Relaxed structures: P42/nmc HfO2(101) on Immm Rb2PtS2(011)

2 cells of HfO2(101) on 2 of Rb2PtS2(011), with [010] along [100]; the film is strained by +2.2% and −2.7% in the plane and +0.9% along its normal. The learned potential PET-MAD placed the film on the substrate, for up to three pairs of terminations. DFT then relaxed up to 6 Å on each side of the interface, with the rest of the substrate held and the rest of the film rigid, and the same atoms of each slab alone.

The interface (28 Hf, 56 O, 8 Pt, 16 Rb and 16 S atoms), relaxed in r2SCAN+rVV10:
124
Lattice="3.6415 0 0 0 12.191 0 0 0 56" pbc="T T F"
Rb 3.639 1.667 6.684
Rb 1.818 7.762 6.684
S 1.816 4.385 7.189
S 3.636 10.48 7.189
Pt 3.635 5.28 8.421
Pt 1.815 11.375 8.421
S 3.635 0.124 9.628
S 1.815 6.22 9.628
Rb 1.817 2.886 10.247
Rb 3.638 8.981 10.247
Rb 0 5.963 12.449
Rb 1.821 12.058 12.449
S 0 2.629 13.021
S 1.821 8.725 13.021
Pt 1.821 3.538 14.247
Pt 0 9.634 14.247
S 0 4.448 15.473
S 1.821 10.543 15.473
Rb 0 1.114 16.045
Rb 1.821 7.21 16.045
Rb 1.821 4.194 18.282
Rb 0 10.289 18.282
S 1.821 0.86 18.854
S 0 6.955 18.854
Pt 0 1.769 20.08
Pt 1.821 7.865 20.08
S 1.821 2.679 21.306
S 0 8.774 21.306
Rb 0 5.441 21.878
Rb 1.821 11.536 21.878
Rb 3.624 2.388 24.115
Rb 1.839 8.485 24.113
S 1.766 5.257 24.637
S 0.06 11.35 24.638
Pt 3.578 5.951 26.008
Pt 1.889 12.045 26.009
Rb 1.606 3.328 27.343
Rb 0.22 9.422 27.343
S 0.067 0.517 27.394
S 1.759 6.612 27.394
O 3.23 4.259 29.288
O 2.24 10.355 29.288
O 1.315 1.857 29.871
O 0.512 7.953 29.871
Hf 0.539 5.771 30.257
Hf 1.288 11.866 30.256
Hf 3.187 2.63 30.502
Hf 2.283 8.725 30.502
O 3.05 0.359 30.918
O 2.418 6.454 30.917
O 0.945 4.068 31.37
O 0.882 10.164 31.37
O 2.853 2.579 32.499
O 2.616 8.675 32.499
O 1.092 0.04 32.89
O 0.734 6.136 32.888
Hf 0.788 3.947 33.401
Hf 1.038 10.043 33.401
Hf 2.928 0.796 33.501
Hf 2.54 6.892 33.501
O 2.63 4.707 34.025
O 2.837 10.802 34.025
O 0.909 2.129 34.348
O 0.92 8.224 34.348
O 2.735 0.767 35.537
O 2.735 6.863 35.537
O 0.912 4.222 35.829
O 0.912 10.318 35.829
Hf 0.914 2.018 36.395
Hf 2.731 5.019 36.441
Hf 0.914 8.113 36.395
Hf 2.731 11.115 36.441
O 2.734 2.808 37.019
O 2.734 8.904 37.019
O 0.915 0.174 37.302
O 0.915 6.269 37.302
O 2.735 4.89 38.494
O 2.735 10.986 38.494
O 0.912 2.249 38.786
O 0.912 8.345 38.786
Hf 0.914 0.045 39.352
Hf 2.731 3.047 39.399
Hf 0.914 6.14 39.352
Hf 2.731 9.142 39.399
O 2.734 0.836 39.977
O 2.734 6.931 39.977
O 0.915 4.296 40.26
O 0.915 10.392 40.26
O 2.735 2.917 41.452
O 2.735 9.013 41.452
O 0.912 0.277 41.744
O 0.912 6.372 41.744
Hf 0.914 4.167 42.31
Hf 0.914 10.263 42.31
Hf 2.731 1.074 42.356
Hf 2.731 7.169 42.356
O 2.734 4.958 42.935
O 2.734 11.053 42.935
O 0.915 2.323 43.217
O 0.915 8.419 43.217
O 2.663 0.981 44.41
O 2.663 7.077 44.41
O 0.957 4.435 44.696
O 0.957 10.53 44.696
Hf 1.022 2.237 45.288
Hf 2.798 5.242 45.303
Hf 1.022 8.333 45.288
Hf 2.798 11.337 45.303
O 2.828 3.055 45.905
O 2.828 9.151 45.905
O 0.777 0.409 46.196
O 0.777 6.504 46.196
O 2.563 5.152 47.334
O 2.563 11.247 47.334
O 1.028 2.532 47.562
O 1.028 8.627 47.562
Hf 0.948 0.258 48.245
Hf 2.936 3.307 48.172
Hf 0.948 6.353 48.245
Hf 2.936 9.402 48.172
O 2.781 1.207 48.876
O 2.781 7.302 48.876
O 0.651 4.562 49.151
O 0.651 10.658 49.151

The strained slab of P42/nmc HfO2(101) alone (28 Hf and 56 O atoms), relaxed in r2SCAN+rVV10:
84
Lattice="3.6415 0 0 0 12.191 0 0 0 33.6" pbc="T T F"
O 3.067 4.429 7.02
O 2.421 10.524 7.019
O 1.09 1.699 7.328
O 0.755 7.794 7.328
Hf 2.913 2.657 7.956
Hf 0.673 5.713 8.034
Hf 2.572 8.753 7.956
Hf 1.172 11.809 8.033
O 2.914 0.364 8.637
O 2.573 6.46 8.638
O 1.089 3.842 8.854
O 0.758 9.937 8.854
O 2.879 2.509 10.007
O 2.61 8.605 10.007
O 0.787 5.946 10.298
O 1.057 12.041 10.298
Hf 2.887 0.673 10.919
Hf 0.853 3.763 10.891
Hf 2.598 6.768 10.919
Hf 0.99 9.858 10.891
O 2.685 4.568 11.505
O 2.8 10.664 11.505
O 0.955 1.917 11.784
O 0.893 8.013 11.784
O 2.744 0.586 12.983
O 2.744 6.681 12.983
O 0.921 4.04 13.276
O 0.921 10.136 13.276
Hf 0.923 1.836 13.842
Hf 0.923 7.931 13.842
Hf 2.74 4.838 13.888
Hf 2.74 10.933 13.888
O 2.743 2.626 14.466
O 2.743 8.722 14.466
O 0.924 6.087 14.749
O 0.924 12.183 14.749
O 2.744 4.708 15.941
O 2.744 10.804 15.941
O 0.921 2.068 16.233
O 0.921 8.163 16.233
Hf 2.74 2.865 16.846
Hf 0.923 5.958 16.799
Hf 2.74 8.96 16.846
Hf 0.923 12.054 16.799
O 2.743 0.654 17.424
O 2.743 6.749 17.424
O 0.924 4.114 17.707
O 0.924 10.21 17.707
O 2.744 2.735 18.899
O 2.744 8.831 18.899
O 0.921 0.095 19.191
O 0.921 6.19 19.191
Hf 2.74 0.892 19.803
Hf 0.923 3.985 19.757
Hf 2.74 6.987 19.803
Hf 0.923 10.081 19.757
O 2.743 4.776 20.382
O 2.743 10.872 20.382
O 0.924 2.141 20.664
O 0.924 8.237 20.664
O 2.672 0.799 21.857
O 2.672 6.895 21.857
O 0.967 4.253 22.143
O 0.967 10.348 22.143
Hf 1.031 2.055 22.735
Hf 2.807 5.06 22.75
Hf 1.031 8.151 22.735
Hf 2.807 11.155 22.75
O 2.837 2.873 23.352
O 2.837 8.969 23.352
O 0.786 0.227 23.643
O 0.786 6.322 23.643
O 2.572 4.97 24.781
O 2.572 11.065 24.781
O 1.037 2.35 25.009
O 1.037 8.445 25.009
Hf 2.945 3.125 25.619
Hf 2.945 9.22 25.619
Hf 0.957 0.076 25.692
Hf 0.957 6.171 25.692
O 2.79 1.025 26.323
O 2.79 7.12 26.323
O 0.66 4.38 26.599
O 0.66 10.476 26.599
